Relaxed surfaces of TeZnO4 (P21/c)

Miller indices refer to the conventional cell with roughly a = 6.2 Å, b = 4.7 Å, c = 5.6 Å, beta = 123.9°. A slab's termination, or an adsorbate's site, needn't be the most stable one. Unless it was free, the lattice is the bulk crystal's, which may come from another functional.

A (011) slab (32 O, 8 Te and 8 Zn atoms), relaxed in r2SCAN+rVV10:
48
Lattice="6.1557 0 0 -3.031 6.5973 0 0 0 26.8289" pbc="T T F"
O 2.861 0.266 7.045
O -2.938 6.547 7.213
Zn 4.517 0.009 8.056
O 1.39 4.442 8.129
Te 1.558 0.027 8.325
O 4.747 2.129 8.261
O -1.465 4.594 8.267
O 1.406 2.024 8.638
Te -0.032 3.332 8.6
Zn 3.066 3.296 8.629
O -0.085 6.544 9.615
O -2.948 6.434 9.754
O -0.064 3.497 10.481
O 3.221 3.283 10.614
O 4.728 1.357 11.579
Zn 0.052 6.592 11.62
O 1.705 5.386 11.748
Te -3.025 6.59 11.658
O 1.431 1.201 11.758
Zn 1.57 3.281 11.905
Te 4.622 3.298 11.861
O -1.593 5.249 11.947
O -0.093 3.291 13.028
O 3.201 3.112 13.161
O -0.076 0.166 13.668
O 0.187 6.585 13.8
O 1.687 4.627 14.882
Zn -1.476 6.594 14.924
Te 1.628 6.578 14.968
O 1.694 2.078 15.071
O -1.611 4.49 15.081
O 4.553 1.922 15.25
Zn 0.041 3.284 15.209
Te 3.118 3.286 15.171
O 3.029 6.593 16.214
O 0.158 6.379 16.348
O 3.041 3.442 17.075
O 0.178 3.332 17.214
O 1.719 1.254 18.191
Te 0.126 6.544 18.228
Zn -2.972 6.58 18.2
Te 1.566 3.252 18.504
O 4.533 1.15 18.568
O 1.559 5.282 18.562
O -1.296 5.434 18.7
Zn -1.392 3.269 18.772
O 3.032 3.328 19.616
O 0.264 3.012 19.784

A (001) slab (24 O, 6 Te and 6 Zn atoms), relaxed in r2SCAN+rVV10:
36
Lattice="4.6792 0 0 0 6.1557 0 0 0 27.6005" pbc="T T F"
O 0.56 4.773 6.967
O 0.942 1.373 7.072
Zn 0.274 3.049 7.88
Te 0.064 0.052 8.024
O 3.64 1.423 8.685
O 3.564 4.741 8.792
O 1.487 3.234 9.473
O 1.233 6.073 9.546
Zn 2.376 1.57 10.303
Te 2.385 4.645 10.316
O 3.439 3.201 11.13
O 3.213 6.082 11.172
O 0.878 1.701 11.778
O 1.111 4.558 11.825
Zn 0.037 0.047 12.637
Te 0.038 3.125 12.637
O 3.648 1.691 13.462
O 3.865 4.547 13.486
O 1.525 0.187 14.114
O 1.309 3.043 14.139
Te 2.377 1.609 14.964
Zn 2.376 4.687 14.963
O 3.451 0.176 15.776
O 3.217 3.033 15.823
O 0.873 4.808 16.429
O 1.1 1.533 16.47
Te 0.046 0.089 17.285
Zn 0.036 3.164 17.297
O 3.826 1.5 18.127
O 3.573 4.817 18.055
O 1.225 6.149 18.808
O 1.3 3.31 18.915
Te 2.403 4.682 19.577
Zn 2.614 1.685 19.72
O 3.282 3.361 20.528
O 2.9 6.116 20.634

A (010) slab (24 O, 6 Te and 6 Zn atoms), relaxed in r2SCAN+rVV10:
36
Lattice="5.5512 0 0 -2.1902 5.1572 0 0 0 28.081" pbc="T T F"
O 1.477 0.805 7.128
O 3.1 3.714 7.156
Zn 1.867 2.483 8.136
Te 0.137 0.057 8.154
O -0.136 1.753 8.9
O 1.811 4.458 9.124
O -0.96 4.42 9.522
O 2.761 1.681 9.763
Te 0.629 5.118 10.503
Zn 4.458 2.552 10.553
O 0.563 3.446 11.326
O 4.318 0.698 11.54
O 1.544 0.682 11.847
O 3.336 3.447 12.05
Zn 1.699 2.537 12.856
Te -2.159 5.12 12.869
O 0.063 1.637 13.686
O 1.871 4.384 13.888
O -0.905 4.384 14.193
O 2.838 1.637 14.395
Zn -1.077 2.537 15.225
Te 0.616 5.12 15.212
O 0.56 3.447 16.031
O 4.32 0.682 16.234
O 1.543 0.698 16.541
O 3.339 3.446 16.755
Zn 1.682 2.552 17.528
Te -2.147 5.118 17.578
O -0.015 1.681 18.318
O 1.816 4.42 18.559
O -0.964 4.458 18.957
O 2.639 1.753 19.181
Te 2.912 0.057 19.926
Zn -0.908 2.483 19.945
O 0.325 3.714 20.925
O 4.253 0.805 20.953

A (111) slab (80 O, 20 Te and 20 Zn atoms), relaxed in r2SCAN+rVV10 with the first 46 atoms held:
120
Lattice="7.7323 0 0 0.8372 14.4963 0 0 0 26.241" pbc="T T F"
Te 0 0 11.161
Te 0.209 3.624 11.161
Te 0.419 7.248 11.161
Te 0.628 10.872 11.161
O 7.23 1.847 11.625
O 7.649 9.096 11.625
O 1.996 3.073 11.781
O 2.415 10.321 11.781
O 3.664 5.855 11.91
O 6.507 6.844 11.94
O 4.083 13.104 11.91
O 6.926 14.093 11.94
Zn 5.282 1.429 12.356
Zn 5.491 5.053 12.356
Zn 5.701 8.677 12.356
Zn 5.91 12.301 12.356
O 4.475 3.261 12.772
O 7.318 4.25 12.802
O 4.894 10.509 12.772
O 7.737 11.498 12.802
O 1.254 7.032 12.931
O 1.673 14.281 12.931
O 3.333 1.01 13.087
O 3.752 8.258 13.087
Te 2.832 2.857 13.551
Te 3.041 6.481 13.551
Te 3.25 10.105 13.551
Te 3.46 13.729 13.551
O 2.33 4.705 14.015
O 2.748 11.953 14.015
O 4.828 5.93 14.172
O 5.246 13.178 14.172
O 6.077 1.464 14.301
O 1.188 2.453 14.331
O 6.496 8.713 14.301
O 1.606 9.702 14.331
Zn 0.172 0.662 14.746
Zn 0.381 4.286 14.746
Zn 0.591 7.91 14.746
Zn 0.8 11.534 14.746
O 7.307 6.118 15.162
O 2.418 7.107 15.192
O 7.726 13.366 15.162
O 2.836 14.355 15.192
O 3.667 2.641 15.321
O 4.086 9.89 15.321
O 5.68 0.335 7.049
O 6.098 7.583 7.049
Zn 7.685 6.711 7.417
Zn 8.104 13.959 7.417
O 1.645 5.972 7.508
O 2.063 13.22 7.508
O 6.807 4.895 7.869
O 7.226 12.143 7.869
O 3.265 1.193 8.227
O 5.75 2.626 8.219
O 3.684 8.441 8.227
O 6.169 9.874 8.219
Zn 1.154 4.438 8.373
Zn 1.572 11.687 8.373
Te 5.066 0.878 8.724
Te 5.485 8.127 8.724
Te 5.304 4.374 8.827
Zn 2.797 6.759 8.79
Te 5.723 11.622 8.827
Zn 3.215 14.007 8.79
O 3.493 4.001 9.01
O 3.912 11.249 9.01
O 4.75 6.228 9.12
O 5.169 13.476 9.12
O 6.858 0.259 9.381
O 7.277 7.507 9.381
O 0.824 2.987 9.486
O 1.242 10.235 9.486
Zn 2.752 2.219 9.998
Zn 3.171 9.467 9.998
O 1.616 0.454 10.356
O 4.57 1.508 10.438
O 2.034 7.702 10.356
O 4.988 8.756 10.438
O 6.085 4.137 10.547
O 6.504 11.385 10.547
O 0.812 5.378 10.561
O 1.231 12.626 10.561
O 6.173 3.883 15.502
O 6.591 11.131 15.502
Te 5.412 2.114 15.936
Te 5.831 9.362 15.936
Te 5.677 5.732 15.98
Te 6.096 12.98 15.98
O 4.722 0.317 16.417
O 5.14 7.565 16.417
O 1.334 4.211 16.505
O 1.752 11.459 16.505
O 7.226 1.518 16.596
O 7.645 8.766 16.596
O 4.067 5.341 16.847
O 4.485 12.589 16.847
Zn 3.158 7.154 17.035
Zn 3.577 14.403 17.035
O 4.89 2.647 17.614
Zn 3.182 3.566 17.555
O 5.309 9.895 17.614
Zn 3.601 10.814 17.555
O 1.285 6.779 17.743
O 1.703 14.028 17.743
O 6.609 5.557 17.758
O 7.028 12.805 17.758
O 2.129 1.692 17.887
O 2.548 8.94 17.887
Te 0.67 4.941 18.041
Te 1.089 12.189 18.041
Te 0.326 1.452 18.338
Te 0.744 8.7 18.338
O 7.581 3.292 18.702
O 8 10.54 18.702
O 2.196 4.611 19.016
O 2.615 11.859 19.016
O 7.256 0.784 19.772
O 7.675 8.032 19.772
